Relaxed structures from a DFT study of the reaction P (adatom) + Si (top layer) → P (top layer) + Si (adatom) (an adatom's exchange into the top layer) on clean Si0.5Ge0.5(001)-2×1, strained to the lattice of Si (−2.0%)

They can include metastable forms and reference structures, such as a clean host or a free molecule. Learned potentials proposed many of the starting structures, and made any amorphous part.

A slab (Ge55H32PSi57, net moment 1 μB), relaxed in r2SCAN+rVV10 with the first 64 atoms held:
145
Lattice="15.3748 0 0 0 15.3748 0 0 0 25" pbc="T T F"
H 1.922 0.803 6.033
H 5.766 0.766 6
H 9.609 0.803 6.033
H 13.453 0.766 6
H 1.922 3.04 6.033
H 9.609 3.04 6.033
H 5.766 3.078 6
H 13.453 3.078 6
H 1.922 4.647 6.033
H 5.766 4.647 6.033
H 9.609 4.61 6
H 13.453 4.61 6
H 1.922 6.884 6.033
H 5.766 6.884 6.033
H 9.609 6.921 6
H 13.453 6.921 6
H 1.922 8.453 6
H 5.766 8.453 6
H 9.609 8.453 6
H 13.453 8.491 6.033
H 13.453 10.728 6.033
H 1.922 10.765 6
H 5.766 10.765 6
H 9.609 10.765 6
H 1.922 12.335 6.033
H 5.766 12.335 6.033
H 9.609 12.297 6
H 13.453 12.335 6.033
H 1.922 14.571 6.033
H 5.766 14.571 6.033
H 9.609 14.609 6
H 13.453 14.571 6.033
Si 1.922 1.922 7.018
Ge 5.766 1.922 7.018
Si 9.609 1.922 7.018
Ge 13.453 1.922 7.018
Si 1.922 5.766 7.018
Si 5.766 5.766 7.018
Ge 9.609 5.766 7.018
Ge 13.453 5.766 7.018
Ge 1.922 9.609 7.018
Ge 5.766 9.609 7.018
Ge 9.609 9.609 7.018
Si 13.453 9.609 7.018
Si 1.922 13.453 7.018
Si 5.766 13.453 7.018
Ge 9.609 13.453 7.018
Si 13.453 13.453 7.018
Si 0 1.922 8.424
Ge 3.844 1.922 8.424
Si 7.687 1.922 8.424
Ge 11.531 1.922 8.424
Ge 0 5.766 8.424
Si 3.844 5.766 8.424
Ge 7.687 5.766 8.424
Ge 11.531 5.766 8.424
Ge 0 9.609 8.424
Si 3.844 9.609 8.424
Si 7.687 9.609 8.424
Si 11.531 9.609 8.424
Ge 0 13.453 8.424
Ge 3.844 13.453 8.424
Si 7.687 13.453 8.424
Si 11.531 13.453 8.424
Si 7.682 0.007 9.808
Si 15.31 0.033 9.823
Ge 7.656 3.811 9.833
Si 11.594 3.848 9.818
Ge 15.358 3.803 9.823
Si 3.892 3.866 9.783
Ge 3.831 7.688 9.816
Ge 7.653 7.719 9.846
Ge 11.528 7.716 9.845
Si 15.369 7.7 9.8
Ge 3.875 11.504 9.831
Si 7.712 11.521 9.785
Si 11.557 11.529 9.785
Si 15.356 11.531 9.825
Ge 3.839 -0.001 9.875
Ge 11.54 15.345 9.87
Si 1.849 0.028 11.143
Si 1.873 7.718 11.141
Si 1.904 11.514 11.117
Si 9.638 11.509 11.119
Si 9.571 0 11.198
Ge 1.983 3.813 11.15
Ge 9.657 3.77 11.155
Si 13.464 3.788 11.247
Si 9.585 7.736 11.191
Ge 5.793 0.004 11.325
Si 13.45 0.018 11.319
Ge 5.728 3.824 11.319
Ge 5.727 7.692 11.344
Ge 13.5 7.764 11.262
Ge 5.832 11.531 11.287
Ge 13.453 11.546 11.298
Si 1.923 1.89 12.526
Ge 1.885 5.792 12.537
Ge 9.385 5.763 12.483
Si 1.903 9.63 12.464
Si 9.661 9.624 12.538
Ge 1.904 13.448 12.493
Si 9.597 13.414 12.47
Si 9.585 1.894 12.593
Ge 13.613 5.744 12.596
Si 13.417 1.945 12.711
Si 13.483 13.491 12.726
Ge 5.752 1.913 12.841
Ge 5.71 5.755 12.807
Ge 5.732 9.631 12.805
Si 13.475 9.629 12.773
Ge 5.792 13.437 12.809
Ge 11.502 5.782 13.714
Ge 0.036 1.865 14.031
Si 0.103 9.547 13.998
Si 7.799 9.61 14.025
Si 3.663 9.706 14.038
Ge 11.456 13.35 14.011
Si 3.694 2 14.076
Si 0.063 5.913 14.134
Si 3.743 13.283 14.076
Si 7.841 13.533 14.068
Si 0.045 13.576 14.073
Ge 7.809 1.945 14.175
Ge 11.478 2.118 14.172
Ge 3.725 5.635 14.214
Ge 7.683 5.63 14.224
Ge 11.484 9.649 14.15
Si 0.933 3.889 14.844
Si 2.776 7.699 14.812
Si 0.945 11.569 14.779
Si 8.753 11.556 14.85
Ge 10.492 0.021 14.911
Ge 2.857 15.319 14.883
Si 10.478 4.089 15.226
Si 10.707 7.576 15.157
Si 8.367 7.688 15.208
Si 0.547 7.773 15.527
Si 8.212 15.342 15.556
Ge 0.474 0.002 15.69
Ge 3.191 3.744 15.749
Ge 3.216 11.494 15.66
Ge 11.024 11.555 15.731
Ge 8.124 3.788 15.834
P 11.758 5.772 16.068

A slab (Ge55H32PSi57, net moment 1 μB), relaxed in r2SCAN+rVV10 with the first 64 atoms held:
145
Lattice="15.3748 0 0 0 15.3748 0 0 0 25" pbc="T T F"
H 1.922 0.803 6.033
H 5.766 0.766 6
H 9.609 0.803 6.033
H 13.453 0.766 6
H 1.922 3.04 6.033
H 9.609 3.04 6.033
H 5.766 3.078 6
H 13.453 3.078 6
H 1.922 4.647 6.033
H 5.766 4.647 6.033
H 9.609 4.61 6
H 13.453 4.61 6
H 1.922 6.884 6.033
H 5.766 6.884 6.033
H 9.609 6.921 6
H 13.453 6.921 6
H 1.922 8.453 6
H 5.766 8.453 6
H 9.609 8.453 6
H 13.453 8.491 6.033
H 13.453 10.728 6.033
H 1.922 10.765 6
H 5.766 10.765 6
H 9.609 10.765 6
H 1.922 12.335 6.033
H 5.766 12.335 6.033
H 9.609 12.297 6
H 13.453 12.335 6.033
H 1.922 14.571 6.033
H 5.766 14.571 6.033
H 9.609 14.609 6
H 13.453 14.571 6.033
Si 1.922 1.922 7.018
Ge 5.766 1.922 7.018
Si 9.609 1.922 7.018
Ge 13.453 1.922 7.018
Si 1.922 5.766 7.018
Si 5.766 5.766 7.018
Ge 9.609 5.766 7.018
Ge 13.453 5.766 7.018
Ge 1.922 9.609 7.018
Ge 5.766 9.609 7.018
Ge 9.609 9.609 7.018
Si 13.453 9.609 7.018
Si 1.922 13.453 7.018
Si 5.766 13.453 7.018
Ge 9.609 13.453 7.018
Si 13.453 13.453 7.018
Si 0 1.922 8.424
Ge 3.844 1.922 8.424
Si 7.687 1.922 8.424
Ge 11.531 1.922 8.424
Ge 0 5.766 8.424
Si 3.844 5.766 8.424
Ge 7.687 5.766 8.424
Ge 11.531 5.766 8.424
Ge 0 9.609 8.424
Si 3.844 9.609 8.424
Si 7.687 9.609 8.424
Si 11.531 9.609 8.424
Ge 0 13.453 8.424
Ge 3.844 13.453 8.424
Si 7.687 13.453 8.424
Si 11.531 13.453 8.424
Si 15.324 0.03 9.811
Ge 7.675 3.819 9.838
Ge 15.331 3.814 9.841
Si 3.901 3.87 9.795
Si 11.59 3.852 9.843
Ge 3.803 7.678 9.799
Ge 7.675 7.716 9.849
Si 15.343 7.684 9.819
Ge 3.859 11.513 9.815
Si 7.707 11.527 9.767
Si 11.563 11.532 9.777
Si 15.369 11.535 9.809
Si 7.674 15.372 9.798
Ge 11.535 7.717 9.85
Ge 11.54 15.341 9.869
Ge 3.847 15.369 9.883
Si 1.854 0.026 11.146
Ge 1.979 3.808 11.141
Si 1.863 7.711 11.144
Si 1.905 11.513 11.117
Si 9.63 11.543 11.09
Ge 9.649 3.824 11.199
Si 9.601 7.743 11.21
Ge 5.815 11.565 11.242
Si 9.554 15.336 11.181
Si 13.472 0.011 11.292
Ge 5.76 3.835 11.334
Si 13.444 3.825 11.307
Ge 5.713 7.659 11.285
Ge 13.479 7.707 11.316
Ge 13.478 11.556 11.263
Ge 5.806 15.346 11.341
Si 1.925 1.892 12.523
Si 9.596 1.867 12.531
Ge 1.916 5.78 12.534
Si 1.915 9.627 12.462
Si 9.734 9.678 12.492
Ge 1.912 13.445 12.496
Si 9.573 13.401 12.496
Ge 9.618 5.819 12.595
Si 13.439 1.919 12.688
Ge 5.657 9.621 12.664
Si 13.527 9.644 12.714
Si 13.5 13.493 12.695
Ge 5.728 1.905 12.829
Ge 13.493 5.735 12.779
Ge 5.751 5.776 12.831
Ge 5.823 13.405 12.853
Si 7.74 9.623 13.766
Ge 0.042 1.869 14.038
Si 0.119 9.554 13.992
Si 3.682 9.703 14.031
Ge 11.555 9.731 14.043
Ge 11.486 13.307 13.968
Ge 7.797 1.736 14.136
Si 3.687 1.987 14.083
Ge 11.469 2.04 14.062
Si 0.097 5.914 14.122
Si 3.751 13.263 14.08
Si 7.876 13.386 14.146
Si 0.046 13.575 14.066
Ge 3.751 5.626 14.22
Ge 11.484 5.681 14.165
Ge 7.747 5.886 14.266
Si 2.803 7.694 14.806
Si 0.955 11.574 14.776
Si 0.952 3.893 14.85
Ge 2.856 15.297 14.883
Ge 10.559 15.334 14.867
Ge 8.772 3.8 15.024
Si 8.787 11.4 15.122
Si 11.01 7.749 15.219
Si 8.674 7.921 15.184
Si 0.579 7.775 15.515
Si 8.29 15.234 15.618
Ge 0.476 -0.001 15.687
Si 11.077 3.821 15.655
Ge 3.23 11.48 15.667
Ge 11.162 11.546 15.701
Ge 3.21 3.733 15.756
P 7.569 9.705 16.029

A slab (Ge55H32PSi57, net moment 1 μB), relaxed in r2SCAN+rVV10 with the first 64 atoms held:
145
Lattice="15.3748 0 0 0 15.3748 0 0 0 25" pbc="T T F"
H 1.922 0.803 6.033
H 5.766 0.766 6
H 9.609 0.803 6.033
H 13.453 0.766 6
H 1.922 3.04 6.033
H 9.609 3.04 6.033
H 5.766 3.078 6
H 13.453 3.078 6
H 1.922 4.647 6.033
H 5.766 4.647 6.033
H 9.609 4.61 6
H 13.453 4.61 6
H 1.922 6.884 6.033
H 5.766 6.884 6.033
H 9.609 6.921 6
H 13.453 6.921 6
H 1.922 8.453 6
H 5.766 8.453 6
H 9.609 8.453 6
H 13.453 8.491 6.033
H 13.453 10.728 6.033
H 1.922 10.765 6
H 5.766 10.765 6
H 9.609 10.765 6
H 1.922 12.335 6.033
H 5.766 12.335 6.033
H 9.609 12.297 6
H 13.453 12.335 6.033
H 1.922 14.571 6.033
H 5.766 14.571 6.033
H 9.609 14.609 6
H 13.453 14.571 6.033
Si 1.922 1.922 7.018
Ge 5.766 1.922 7.018
Si 9.609 1.922 7.018
Ge 13.453 1.922 7.018
Si 1.922 5.766 7.018
Si 5.766 5.766 7.018
Ge 9.609 5.766 7.018
Ge 13.453 5.766 7.018
Ge 1.922 9.609 7.018
Ge 5.766 9.609 7.018
Ge 9.609 9.609 7.018
Si 13.453 9.609 7.018
Si 1.922 13.453 7.018
Si 5.766 13.453 7.018
Ge 9.609 13.453 7.018
Si 13.453 13.453 7.018
Si 0 1.922 8.424
Ge 3.844 1.922 8.424
Si 7.687 1.922 8.424
Ge 11.531 1.922 8.424
Ge 0 5.766 8.424
Si 3.844 5.766 8.424
Ge 7.687 5.766 8.424
Ge 11.531 5.766 8.424
Ge 0 9.609 8.424
Si 3.844 9.609 8.424
Si 7.687 9.609 8.424
Si 11.531 9.609 8.424
Ge 0 13.453 8.424
Ge 3.844 13.453 8.424
Si 7.687 13.453 8.424
Si 11.531 13.453 8.424
Si 7.683 0.006 9.806
Si 15.314 0.032 9.822
Ge 7.655 3.809 9.827
Si 11.602 3.845 9.815
Ge 15.352 3.808 9.832
Si 3.901 3.869 9.791
Ge 3.822 7.688 9.814
Ge 7.64 7.721 9.834
Ge 11.539 7.719 9.834
Si 15.359 7.695 9.81
Ge 3.882 11.499 9.84
Si 7.703 11.523 9.78
Si 11.559 11.53 9.783
Si 15.356 11.529 9.828
Ge 3.843 0 9.877
Ge 11.539 15.345 9.871
Si 1.853 0.028 11.145
Ge 1.986 3.813 11.15
Ge 9.66 3.768 11.132
Si 1.868 7.718 11.145
Si 9.584 7.75 11.145
Si 1.906 11.51 11.122
Si 9.63 11.532 11.098
Si 9.569 0.004 11.198
Ge 5.8 0.002 11.329
Si 13.455 0.009 11.316
Ge 5.742 3.836 11.336
Si 13.455 3.799 11.268
Ge 5.72 7.693 11.338
Ge 13.487 7.745 11.285
Ge 5.843 11.516 11.308
Ge 13.451 11.538 11.302
Ge 9.44 5.779 12.41
Si 1.932 1.891 12.526
Ge 1.902 5.79 12.538
Si 1.901 9.627 12.473
Si 9.646 9.643 12.48
Ge 1.905 13.448 12.493
Si 9.594 13.42 12.469
Si 9.583 1.903 12.581
Si 13.435 1.935 12.705
Ge 13.567 5.74 12.66
Si 13.482 13.484 12.727
Ge 5.763 1.917 12.847
Ge 5.75 5.778 12.828
Ge 5.755 9.602 12.834
Si 13.461 9.619 12.782
Ge 5.794 13.433 12.815
Ge 11.425 5.781 13.777
Ge 0.046 1.858 14.037
Si 0.094 9.538 14.01
Si 7.857 9.502 14.022
Si 3.668 9.697 14.048
Ge 11.453 13.333 14.009
Si 3.703 1.998 14.078
Ge 11.483 2.062 14.134
Si 0.076 5.906 14.132
Ge 11.429 9.662 14.111
Si 3.743 13.278 14.077
Si 7.845 13.505 14.07
Si 0.047 13.568 14.07
Ge 7.824 1.975 14.183
Ge 3.746 5.64 14.221
Ge 7.797 5.713 14.176
Si 0.949 3.884 14.848
Si 2.776 7.694 14.829
Si 0.942 11.56 14.782
Si 8.739 11.502 14.861
Ge 2.863 15.316 14.885
Ge 10.495 15.368 14.913
Si 10.608 7.627 15.131
Si 10.566 4.017 15.224
P 8.318 7.718 15.369
Si 0.543 7.761 15.535
Si 8.218 15.341 15.55
Ge 3.207 3.743 15.749
Ge 3.212 11.49 15.663
Ge 11.013 11.541 15.721
Ge 0.479 15.367 15.693
Ge 8.156 3.871 15.833
Si 11.638 5.845 16.287
